Relaxed surfaces of SnAg2Te2S (Cc)

Miller indices refer to the conventional cell with roughly a = 7.7 Å, b = 13.3 Å, c = 7.5 Å, beta = 109.5°. A slab's termination, or an adsorbate's site, needn't be the most stable one. Unless it was free, the lattice is the bulk crystal's, which may come from another functional.

A (110) slab (8 Ag, 4 S, 4 Sn and 8 Te atoms), relaxed in r2SCAN with the first 8 atoms held:
24
Lattice="7.4242 0 0 -1.1568 7.6356 0 0 0 26.2735" pbc="T T F"
Ag 1.586 0.739 11.036
Te 1.276 5.762 11.61
Ag 3.911 6.218 12.387
Te 4.988 3.661 12.731
Ag 0.199 4.052 13.542
Te 1.521 1.634 13.692
Ag 4.141 1.729 14.582
S 4.183 7.156 14.853
Te 2.295 5.588 6.98
Ag 2.895 0.135 8.353
S 6.32 3.869 8.497
Ag 4.6 5.856 8.465
Sn 1.248 4.402 9.227
S 2.767 2.302 9.422
Sn 5.17 2.549 10.267
Te 6.363 0.07 10.376
S 0.586 5.681 15.547
Sn 0.261 0.098 15.604
Ag -0.324 3.672 16.64
Sn 2.906 5.878 16.687
Te 4.306 3.51 16.785
Ag 2.837 1.527 17.883
Te 0.091 1.37 17.994
Te 2.777 6.993 19.079

A (11-1) slab (8 Ag, 4 S, 4 Sn and 8 Te atoms), relaxed in r2SCAN with the first 8 atoms held:
24
Lattice="7.7227 0 0 -2.5801 8.4342 0 0 0 24.1193" pbc="T T F"
Ag 4.871 1.409 10.736
Sn 3.696 5.633 10.9
Te 2.282 0.673 11.348
Te 1.101 4.924 11.399
Ag -0.597 6.722 12.72
Te 6.4 1.991 13.003
Ag 1.388 2.717 13.046
S 4.763 5.955 13.184
Te -0.351 7.008 7.207
S 0.451 2.336 7.671
Ag 2.582 3.231 8.351
Ag 1.821 7.596 8.576
Ag 0.087 4.754 8.798
Sn 0.991 0.361 8.923
Te 5.005 3.848 9.26
S 3.859 7.913 9.848
Sn 4.823 3.774 14.427
Ag 4.041 8.14 14.615
Te 1.305 7.442 14.774
S 2.601 2.996 15.2
Ag 0.892 4.829 15.411
Te 6.153 4.791 16.714
Sn 2.796 0.611 16.755
Te 5.396 7.46 16.938

A (130) slab (12 Ag, 6 S, 6 Sn and 12 Te atoms), relaxed in r2SCAN with the first 15 atoms held:
36
Lattice="7.4242 0 0 -3.4705 12.7142 0 0 0 25.5073" pbc="T T F"
Ag 3.911 2.762 10.676
Sn 1.698 11.185 10.69
Ag 2.984 6.585 11.009
Te 2.92 9.173 12.083
Ag -1.885 10.055 12.238
Te 4.988 0.718 12.25
S 4.183 4.806 12.345
Sn -0.857 5.689 12.704
Ag 0.199 1.462 12.758
S 0.471 3.858 13.863
Te -1.037 8.076 14.039
Te -1.949 12.155 14.094
Sn 2.855 4.567 14.498
Ag 1.597 8.859 14.485
Ag 0.67 12.681 14.818
Te 4.545 3.97 8.138
Te 3.997 6.715 8.423
Sn -2.015 12.259 8.501
S 2.803 11.655 8.579
Ag 5.821 1.346 9.007
Ag -0.484 3.727 9.347
Ag -1.421 8.111 9.65
S -0.687 10.522 10.076
Te 1.302 1.845 10.229
Te 0.398 6.106 10.313
Te 4.503 2.759 15.856
Te 2.833 6.861 16.125
S 1.828 10.807 16.168
Ag -0.089 3.643 16.441
Sn 4.128 11.728 16.455
Ag -0.878 8.031 16.801
Ag 2.329 1.9 17.108
Te 0.723 6.007 17.724
S -1.739 10.244 17.711
Sn 0.133 11.985 17.756
Te -0.074 1.273 18.052
